Relaxed surfaces of Ag2ZnGeS4 (I-42m)

Miller indices refer to the conventional cell with roughly a = 5.3 Å, c = 12.1 Å. A slab's termination, or an adsorbate's site, needn't be the most stable one. Unless it was free, the lattice is the bulk crystal's, which may come from another functional.

A (001) slab (6 Ag, 3 Ge, 12 S and 3 Zn atoms), relaxed in r2SCAN+rVV10 with the first 12 atoms held:
24
Lattice="5.2874 0 0 0 5.2874 0 0 0 30.8267" pbc="T T F"
S 1.274 1.274 11.543
S 4.013 4.013 11.543
Ag 2.644 0 13.242
Ag 0 2.644 13.242
S 3.918 1.37 14.941
S 1.37 3.918 14.941
Zn 0 0 16.263
Ge 2.644 2.644 16.263
S 1.37 1.37 17.585
S 3.918 3.918 17.585
Ag 2.644 0 19.284
Ag 0 2.644 19.284
Ag 2.644 0 7.198
Ag 0 2.644 7.198
S 4.013 1.275 8.863
S 1.275 4.013 8.863
Ge 0 0 10.234
Zn 2.644 2.644 10.22
S 4.004 1.284 20.902
S 1.284 4.004 20.902
Ge 0 0 22.292
Zn 2.644 2.644 22.332
S 1.259 1.259 23.572
S 4.028 4.028 23.572
